Relaxed structures: Fm-3m Ag(111) on Pnma BaSi2O5(100)

14 cells of Ag(111) on 3 of BaSi2O5(100), with [2-31] along [010]; the film is strained by +3.9% and +0.3% in the plane and −1.4% along its normal. The learned potential PET-MAD placed the film on the substrate, for up to three pairs of terminations. DFT then relaxed up to 6 Å on each side of the interface, with the rest of the substrate held and the rest of the film rigid, and the same atoms of each slab alone.

The interface (Ag70Ba18O90Si36), relaxed in r2SCAN+rVV10:
214
Lattice="0 7.658 0 -13.742 0 0 0 0 44.8" pbc="T T F"
Ba -10.48 1.917 7.085
Ba -5.899 1.917 7.085
Ba -1.319 1.917 7.085
O -12.558 0.407 7.431
O -7.978 0.407 7.431
O -3.397 0.407 7.431
O -12.557 3.424 7.433
O -7.977 3.424 7.433
O -3.396 3.424 7.433
O -13.538 5.745 8.405
O -8.957 5.745 8.405
O -4.376 5.745 8.405
Si -13.089 4.213 8.688
Si -8.508 4.213 8.688
Si -3.928 4.213 8.688
Si -13.089 7.277 8.687
Si -8.508 7.277 8.687
Si -3.927 7.277 8.687
O -9.861 0.405 9.216
O -5.281 0.405 9.216
O -0.7 0.405 9.216
O -9.865 3.428 9.214
O -5.284 3.428 9.214
O -0.703 3.428 9.214
O -12.154 4.273 10.039
O -7.573 4.273 10.039
O -2.992 4.273 10.039
O -12.15 7.214 10.036
O -7.569 7.214 10.036
O -2.988 7.214 10.036
Si -10.821 0.359 10.539
Si -6.241 0.359 10.539
Si -1.66 0.359 10.539
Si -10.823 3.472 10.539
Si -6.242 3.472 10.539
Si -1.661 3.472 10.539
O -11.264 1.915 10.819
O -6.683 1.915 10.819
O -2.103 1.915 10.819
O -10.244 4.107 11.859
O -5.664 4.107 11.859
O -1.083 4.107 11.859
O -10.244 7.38 11.859
O -5.664 7.38 11.859
O -1.083 7.38 11.859
Ba -12.746 5.743 12.429
Ba -8.165 5.743 12.429
Ba -3.584 5.743 12.429
Ba -10.158 1.914 13.605
Ba -5.577 1.914 13.605
Ba -0.996 1.914 13.605
O -12.659 0.278 14.175
O -8.078 0.278 14.175
O -3.498 0.278 14.175
O -12.659 3.551 14.175
O -8.078 3.551 14.175
O -3.498 3.551 14.175
O -11.594 5.743 15.197
O -7.013 5.743 15.197
O -2.433 5.743 15.197
Si -12.073 4.201 15.49
Si -7.493 4.201 15.49
Si -2.912 4.201 15.49
Si -12.073 7.286 15.49
Si -7.493 7.286 15.49
Si -2.912 7.286 15.49
O -10.752 0.453 15.987
O -6.171 0.453 15.987
O -1.591 0.453 15.987
O -10.752 3.376 15.987
O -6.171 3.376 15.987
O -1.591 3.376 15.987
O -13.042 4.282 16.807
O -8.462 4.282 16.807
O -3.881 4.282 16.807
O -13.042 7.205 16.807
O -8.462 7.205 16.807
O -3.881 7.205 16.807
Si -9.783 0.372 17.303
Si -5.202 0.372 17.303
Si -0.622 0.372 17.303
Si -9.783 3.457 17.303
Si -5.202 3.457 17.303
Si -0.622 3.457 17.303
O -9.304 1.914 17.597
O -4.723 1.914 17.597
O -0.142 1.914 17.597
O -10.369 4.107 18.618
O -5.788 4.107 18.618
O -1.207 4.107 18.618
O -10.369 7.38 18.618
O -5.788 7.38 18.618
O -1.207 7.38 18.618
Ba -12.448 5.743 19.189
Ba -7.867 5.743 19.189
Ba -3.287 5.743 19.189
Ba -10.455 1.914 20.364
Ba -5.875 1.914 20.364
Ba -1.294 1.914 20.364
O -12.586 0.289 20.917
O -7.98 0.274 20.901
O -3.384 0.287 20.924
O -8.013 3.53 20.916
O -12.553 3.554 20.919
O -3.403 3.552 20.903
O -13.594 5.743 21.988
O -9.015 5.742 21.973
O -4.419 5.752 21.977
Si -13.127 4.187 22.245
Si -8.56 4.184 22.243
Si -3.965 4.192 22.23
Si -13.131 7.299 22.247
Si -8.544 7.297 22.229
Si -3.951 7.305 22.249
O -9.85 0.469 22.749
O -5.278 3.37 22.744
O -5.266 0.464 22.764
O -0.685 0.46 22.805
O -9.866 3.378 22.797
O -0.701 3.364 22.752
O -7.559 4.246 23.532
O -2.982 4.253 23.532
O -12.124 7.225 23.531
O -7.558 7.236 23.527
O -12.155 4.235 23.559
O -2.971 7.244 23.558
Si -10.804 0.385 24.083
Si -6.237 0.392 24.086
Si -1.659 0.412 24.125
Si -10.834 3.423 24.121
Si -6.233 3.432 24.078
Si -1.657 3.446 24.084
O -11.312 1.896 24.376
O -6.727 1.913 24.356
O -2.157 1.933 24.375
O -5.698 4.202 25.346
O -1.118 4.227 25.346
O -10.261 7.264 25.343
O -10.326 4.177 25.417
O -5.716 7.276 25.359
O -1.141 7.334 25.427
Ba -8.205 5.728 25.624
Ba -3.65 5.74 25.631
Ba -12.799 5.76 25.631
Ag -1.068 0.351 28.317
Ag -0.076 3.101 28.448
Ag -10.838 3.664 28.357
Ag -11.865 0.928 28.481
Ag -8.903 1.457 28.486
Ag -5.964 2.021 28.461
Ag -3.027 2.566 28.484
Ag -7.919 4.179 28.632
Ag -5.01 4.731 28.604
Ag -1.997 5.271 28.616
Ag -9.92 6.41 28.586
Ag -6.909 6.954 28.587
Ag -3.998 7.502 28.598
Ag -12.823 5.828 28.76
Ag -10.257 0.454 30.838
Ag -7.298 1.01 30.829
Ag -4.356 1.551 30.833
Ag -1.403 2.068 30.782
Ag -12.191 2.654 30.775
Ag -9.294 3.154 30.831
Ag -2.343 7.023 30.832
Ag -13.205 7.607 30.842
Ag -6.307 3.704 30.88
Ag -3.361 4.259 30.861
Ag -0.431 4.775 30.907
Ag -11.167 5.339 30.889
Ag -8.266 5.921 30.863
Ag -5.316 6.459 30.878
Ag -5.679 0.505 33.162
Ag -2.734 1.052 33.162
Ag -13.532 1.599 33.162
Ag -10.587 2.146 33.162
Ag -7.642 2.693 33.162
Ag -4.697 3.24 33.162
Ag -1.753 3.787 33.162
Ag -12.55 4.334 33.162
Ag -9.605 4.881 33.162
Ag -6.661 5.428 33.162
Ag -3.716 5.975 33.162
Ag -0.771 6.522 33.162
Ag -11.568 7.069 33.162
Ag -8.624 7.616 33.162
Ag -1.117 0.537 35.464
Ag -11.914 1.084 35.464
Ag -8.97 1.631 35.464
Ag -6.025 2.178 35.464
Ag -3.08 2.725 35.464
Ag -0.135 3.272 35.464
Ag -10.933 3.819 35.464
Ag -7.988 4.366 35.464
Ag -5.043 4.913 35.464
Ag -2.099 5.46 35.464
Ag -12.896 6.007 35.464
Ag -9.951 6.554 35.464
Ag -7.006 7.101 35.464
Ag -4.062 7.648 35.464
Ag -13.245 0.021 37.776
Ag -10.3 0.568 37.776
Ag -7.355 1.115 37.776
Ag -4.41 1.662 37.776
Ag -1.466 2.209 37.776
Ag -12.263 2.756 37.776
Ag -9.318 3.303 37.776
Ag -6.373 3.85 37.776
Ag -3.429 4.397 37.776
Ag -0.484 4.944 37.776
Ag -11.281 5.491 37.776
Ag -8.337 6.038 37.776
Ag -5.392 6.585 37.776
Ag -2.447 7.132 37.776

The strained slab of Fm-3m Ag(111) alone (Ag70), relaxed in r2SCAN+rVV10:
70
Lattice="0 7.658 0 -13.742 0 0 0 0 22.4" pbc="T T F"
Ag -1.063 0.403 6.583
Ag -11.859 0.95 6.584
Ag -8.916 1.498 6.583
Ag -5.969 2.044 6.583
Ag -3.027 2.591 6.583
Ag -0.08 3.138 6.584
Ag -10.879 3.686 6.583
Ag -7.933 4.231 6.582
Ag -4.989 4.78 6.583
Ag -2.043 5.325 6.584
Ag -12.842 5.875 6.583
Ag -9.895 6.42 6.584
Ag -6.952 6.968 6.584
Ag -4.006 7.513 6.584
Ag -10.24 0.436 8.899
Ag -7.296 0.983 8.898
Ag -4.35 1.529 8.899
Ag -1.406 2.078 8.898
Ag -12.203 2.624 8.899
Ag -9.259 3.171 8.898
Ag -6.314 3.717 8.898
Ag -3.369 4.264 8.898
Ag -0.424 4.811 8.899
Ag -11.222 5.359 8.897
Ag -8.276 5.905 8.899
Ag -5.333 6.452 8.898
Ag -2.387 7 8.898
Ag -13.185 7.547 8.897
Ag -5.679 0.471 11.204
Ag -2.734 1.018 11.204
Ag -13.531 1.565 11.204
Ag -10.587 2.112 11.204
Ag -7.642 2.659 11.204
Ag -4.697 3.206 11.204
Ag -1.752 3.753 11.204
Ag -12.55 4.3 11.204
Ag -9.605 4.847 11.204
Ag -6.66 5.394 11.204
Ag -3.716 5.941 11.204
Ag -0.771 6.488 11.204
Ag -11.568 7.035 11.204
Ag -8.623 7.582 11.204
Ag -1.117 0.503 13.505
Ag -11.914 1.05 13.505
Ag -8.969 1.597 13.505
Ag -6.025 2.144 13.505
Ag -3.08 2.691 13.505
Ag -0.135 3.238 13.505
Ag -10.932 3.785 13.505
Ag -7.988 4.332 13.505
Ag -5.043 4.879 13.505
Ag -2.098 5.426 13.505
Ag -12.896 5.973 13.505
Ag -9.951 6.52 13.505
Ag -7.006 7.067 13.505
Ag -4.061 7.614 13.505
Ag -10.299 0.534 15.818
Ag -7.355 1.081 15.818
Ag -4.41 1.628 15.818
Ag -1.465 2.175 15.818
Ag -12.263 2.722 15.818
Ag -9.318 3.269 15.818
Ag -6.373 3.816 15.818
Ag -3.429 4.363 15.818
Ag -0.484 4.91 15.818
Ag -11.281 5.457 15.818
Ag -8.336 6.004 15.818
Ag -5.392 6.551 15.818
Ag -2.447 7.098 15.818
Ag -13.244 7.645 15.818
